Relaxed structures: F-43m InP(110) on Fd-3m Y2Ti2O7(110)

3 cells of InP(110) on 1 of Y2Ti2O7(110), with [1-1-2] along [1-10]; the film is strained by −1.1% and −1.1% in the plane and +1.0% along its normal. The learned potential PET-MAD placed the film on the substrate, for up to three pairs of terminations. DFT then relaxed up to 6 Å on each side of the interface, with the rest of the substrate held and the rest of the film rigid, and the same atoms of each slab alone.

The interface (33 In, 84 O, 33 P, 24 Ti and 24 Y atoms), relaxed in r2SCAN+rVV10:
198
Lattice="7.1271 0 0 0 10.0793 0 0 0 60.48" pbc="T T F"
O 2 2.576 7.859
O 5.124 2.575 7.856
Ti 3.562 3.559 8.213
Y 7.125 4.025 8.177
O 2.16 5.068 8.393
O 4.972 5.071 8.394
O 0.002 5.932 9.479
O 3.562 0.152 9.801
Y 1.793 1.359 9.834
Y 5.333 1.358 9.834
O 3.564 7.019 9.792
O 0 9.928 9.751
O 7.126 2.785 9.872
O 3.563 3.017 9.928
Ti 1.869 6.147 9.885
Ti 5.257 6.149 9.883
O 1.45 7.645 11.145
O 5.677 7.645 11.145
O 2 5.03 11.316
O 5.125 5.031 11.314
Y 3.565 8.757 11.334
Ti 0 8.946 11.314
Y 0.001 3.649 11.831
Ti 3.565 3.728 11.788
O 1.444 0.04 11.946
O 5.68 0.04 11.943
O 2.118 2.55 11.99
O 5.009 2.55 11.991
O 3.562 7.64 13.329
Ti 1.795 1.181 13.424
Ti 5.347 1.183 13.425
O 0 2.076 13.437
O 3.563 4.652 13.386
O 7.125 5.097 13.443
Y 5.402 6.449 13.391
Y 1.722 6.451 13.389
O 7.126 8.039 13.392
O 3.566 0.519 13.455
O 1.461 0 14.869
O 5.666 0 14.869
O 2.103 2.52 14.869
O 5.024 2.52 14.869
Y 0 3.78 15.19
Ti 3.564 3.78 15.19
Ti 0 8.819 15.19
Y 3.564 8.819 15.19
O 2.103 5.04 15.511
O 5.024 5.04 15.511
O 1.461 7.559 15.511
O 5.666 7.559 15.511
O 3.564 0 16.972
Y 1.782 1.26 16.972
Y 5.345 1.26 16.972
O 0 2.52 16.972
O 3.564 2.974 16.972
O 0 5.494 16.972
Ti 1.782 6.3 16.972
Ti 5.345 6.3 16.972
O 3.564 7.106 16.972
O 0 9.625 16.972
O 2.103 5.04 18.433
O 5.024 5.04 18.433
O 1.461 7.559 18.433
O 5.666 7.559 18.433
Y 0 3.78 18.754
Ti 3.564 3.78 18.754
Ti 0 8.819 18.754
Y 3.564 8.819 18.754
O 1.461 0 19.075
O 5.666 0 19.075
O 2.103 2.52 19.075
O 5.024 2.52 19.075
O 3.564 0.454 20.535
Ti 1.782 1.26 20.535
Ti 5.345 1.26 20.535
O 0 2.066 20.535
O 3.564 4.586 20.535
O 0 5.04 20.535
Y 1.782 6.3 20.535
Y 5.345 6.3 20.535
O 3.564 7.559 20.535
O 0 8.013 20.535
O 1.461 0 21.996
O 5.666 0 21.996
O 2.103 2.52 21.996
O 5.024 2.52 21.996
Y 0 3.78 22.317
Ti 3.564 3.78 22.317
Ti 0 8.819 22.317
Y 3.564 8.819 22.317
O 2.103 5.04 22.638
O 5.024 5.04 22.638
O 1.461 7.559 22.638
O 5.666 7.559 22.638
O 3.573 0.013 24.098
Y 1.822 1.348 24.075
Y 5.288 1.379 24.079
O 7.121 2.57 24.147
O 3.572 2.989 24.093
O 0.001 5.527 24.069
Ti 1.784 6.249 24.072
Ti 5.357 6.245 24.077
O 3.558 7.102 24.093
O 0.037 9.645 24.111
O 5.732 7.635 25.396
O 2.082 5.067 25.537
O 4.995 5.066 25.53
O 1.485 7.575 25.602
Ti 0.005 8.732 25.758
Y 3.673 8.661 25.783
Y 7.087 3.818 26.058
Ti 3.571 3.943 26.08
O 1.55 0.004 26.158
O 5.634 0.004 26.167
O 2.107 2.594 26.236
O 5.008 2.604 26.319
Ti 1.738 1.222 27.449
Ti 5.457 1.174 27.533
O 0.018 2.017 27.618
O 7.072 5.23 27.647
Y 1.753 6.385 27.636
O 3.467 4.808 27.704
O 3.696 7.703 27.715
O 7.051 8.049 27.679
O 3.585 0.756 27.812
Y 5.226 6.107 28.237
O 1.406 0.121 29.043
O 5.799 0.066 29.075
Ti 0.164 8.896 29.263
Y 3.515 9.229 29.394
O 1.719 7.711 29.629
O 5.374 7.64 30.009
In 4.02 4.142 30.804
P 1.305 4.379 30.958
P 3.626 1.424 31.175
P 6.144 8.043 31.431
In 1.352 6.741 31.549
In 5.842 0.565 31.704
In 0.304 3.912 33.24
In 2.659 0.556 33.324
P 4.959 4.564 33.305
P 2.581 8.052 33.344
P 0.269 1.355 33.461
In 4.904 7.038 33.556
In 6.176 0.488 35.519
P 3.787 1.301 35.48
In 3.847 3.849 35.453
P 1.428 4.639 35.45
In 1.458 7.164 35.493
P 6.194 8.034 35.49
In 2.644 0.476 37.582
P 0.252 1.303 37.582
In 0.269 3.836 37.582
P 5.003 4.663 37.582
In 5.02 7.196 37.582
P 2.627 8.023 37.582
In 6.208 0.476 39.683
P 3.815 1.303 39.683
In 3.832 3.836 39.683
P 1.44 4.663 39.683
In 1.456 7.196 39.683
P 6.191 8.023 39.683
In 2.644 0.476 41.784
P 0.252 1.303 41.784
In 0.269 3.836 41.784
P 5.003 4.663 41.784
In 5.02 7.196 41.784
P 2.627 8.023 41.784
In 6.208 0.476 43.885
P 3.815 1.303 43.885
In 3.832 3.836 43.885
P 1.44 4.663 43.885
In 1.456 7.196 43.885
P 6.191 8.023 43.885
In 2.644 0.476 45.986
P 0.252 1.303 45.986
In 0.269 3.836 45.986
P 5.003 4.663 45.986
In 5.02 7.196 45.986
P 2.627 8.023 45.986
In 6.19 0.461 48.05
In 3.814 3.821 48.05
In 1.438 7.181 48.05
P 3.789 1.284 48.11
P 1.414 4.644 48.11
P 6.165 8.004 48.11
P 0.247 1.296 50.157
P 4.998 4.656 50.157
P 2.622 8.015 50.157
In 2.636 0.466 50.265
In 0.26 3.826 50.265
In 5.012 7.185 50.265
In 5.864 0.231 51.847
In 3.489 3.591 51.847
In 1.113 6.951 51.847
P 3.66 1.191 52.513
P 1.284 4.551 52.513
P 6.036 7.91 52.513

The strained slab of F-43m InP(110) alone (33 In and 33 P atoms), relaxed in r2SCAN+rVV10:
66
Lattice="7.1271 0 0 0 10.0793 0 0 0 34.56" pbc="T T F"
P 3.395 0.886 6.54
P 1.019 4.245 6.54
P 5.771 7.605 6.54
In 3.231 3.289 7.207
In 0.855 6.649 7.208
In 5.607 10.009 7.207
In 2.389 0.171 8.786
In 0.013 3.531 8.786
In 4.764 6.891 8.786
P 7.118 0.997 8.906
P 4.743 4.356 8.906
P 2.367 7.716 8.906
In 5.93 0.16 11.008
P 3.528 0.982 10.951
In 3.554 3.52 11.008
P 1.152 4.342 10.951
In 1.179 6.88 11.008
P 5.903 7.701 10.951
In 2.382 0.175 13.079
P 7.117 1.001 13.079
In 0.007 3.534 13.079
P 4.741 4.361 13.079
In 4.758 6.894 13.079
P 2.365 7.721 13.079
In 5.946 0.175 15.18
P 3.553 1.001 15.179
In 3.57 3.534 15.18
P 1.178 4.361 15.179
In 1.194 6.894 15.18
P 5.929 7.721 15.179
In 2.382 0.175 17.28
P 7.117 1.001 17.28
In 0.007 3.534 17.28
P 4.741 4.361 17.28
In 4.758 6.894 17.28
P 2.365 7.721 17.28
In 5.946 0.175 19.381
P 3.553 1.001 19.381
In 3.57 3.534 19.381
P 1.178 4.361 19.381
In 1.194 6.894 19.381
P 5.929 7.721 19.381
In 2.382 0.175 21.482
P 7.117 1.001 21.482
In 0.007 3.534 21.482
P 4.741 4.361 21.482
In 4.758 6.894 21.482
P 2.365 7.721 21.482
In 5.928 0.16 23.546
In 3.552 3.519 23.546
In 1.176 6.879 23.546
P 3.528 0.982 23.607
P 1.152 4.342 23.607
P 5.903 7.702 23.607
P 7.112 0.994 25.654
P 4.736 4.354 25.654
P 2.361 7.713 25.654
In 2.374 0.164 25.761
In 7.125 3.524 25.761
In 4.75 6.883 25.761
In 3.227 3.289 27.344
In 0.851 6.649 27.344
In 5.603 10.009 27.344
P 3.398 0.889 28.01
P 1.023 4.249 28.01
P 5.774 7.609 28.01
